Relaxed structures: Zr5Si3 on InGaAs2(110)

The contact is strained to fit the semiconductor's face, in one or more orientations, and the learned potential PET-MAD chose the terminations. DFT then relaxed each cell, with the semiconductor's middle held.

A periodic cell with two interfaces (As26Ga12In12Si11Zr23), relaxed in r2SCAN:
84
Lattice="0 5.9201 0 -8.3083 0 0 0.7488 1.9044 39.4805" pbc="T T T"
As -6.231 1.363 1.038
As -2.077 1.363 1.038
Ga -4.154 5.92 1.038
Ga 0 5.92 1.038
In -6.231 2.96 3.116
In -2.077 2.96 3.116
As -4.154 4.557 3.116
As 0 4.557 3.116
As -6.231 1.363 5.193
As -2.077 1.363 5.193
Ga -4.154 5.92 5.193
Ga 0 5.92 5.193
As 0.007 4.543 7.236
In -6.206 2.954 7.291
In -2.088 2.962 7.266
As -4.146 4.569 7.29
Ga -0.014 5.943 9.27
As -6.208 1.333 9.367
As -2.08 1.4 9.366
Ga -4.127 5.911 9.394
In -6.228 3.042 11.341
As 0.073 4.695 11.333
In -1.943 3.071 11.411
As -4.149 4.702 11.653
As -1.787 1.315 13.445
Zr -3.929 2.839 13.878
Zr -7.929 5.793 13.852
Ga -4.938 5.815 13.855
As -6.802 2.74 13.976
Zr -0.729 2.878 15.538
Zr -2.681 5.688 15.561
Zr -5.82 1.297 16.148
Zr -5.851 4.278 16.11
Si -3.354 2.871 16.513
Si -0.046 5.711 16.517
Si -7.493 2.776 17.936
Si -4.221 5.715 17.946
Zr -1.711 1.322 18.322
Zr -1.691 4.28 18.351
Zr -4.832 2.804 18.923
Zr -6.873 5.757 18.925
Si -2.645 2.791 20.595
Zr 0.236 2.8 20.591
Zr -3.64 5.764 20.588
Si -0.765 5.775 20.602
Zr -4.859 2.817 22.238
Zr -6.869 5.724 22.256
Zr -1.698 1.315 22.86
Zr -1.718 4.275 22.866
Si -7.511 2.89 23.232
Si -4.204 5.745 23.227
Si -3.378 2.801 24.662
Si -0.056 5.723 24.707
Zr -5.879 1.329 24.901
Zr -5.83 4.302 25.054
Zr -0.733 2.731 25.665
Zr -2.711 5.768 25.705
As -6.77 2.743 27.144
Si -4.992 5.987 27.204
Zr -3.95 2.729 27.328
Zr -7.671 5.681 27.444
As -1.725 4.181 27.82
Ga -1.765 7.044 28.161
Zr -5.956 1.941 29.523
In -4.566 4.622 29.627
In 0.05 3.956 29.949
As -3.494 6.993 30.017
As 0.023 6.717 30.058
As -5.467 3.296 32.095
As -1.326 3.404 32.169
Ga -7.662 1.929 32.29
Ga -3.345 1.983 32.28
In -5.482 4.864 34.288
In -1.328 4.864 34.288
As -7.559 6.462 34.288
As -3.405 6.462 34.288
Ga -7.559 1.904 36.365
Ga -3.405 1.904 36.365
As -5.482 3.267 36.365
As -1.328 3.267 36.365
In -5.482 4.864 38.442
In -1.328 4.864 38.442
As -7.559 6.462 38.442
As -3.405 6.462 38.442
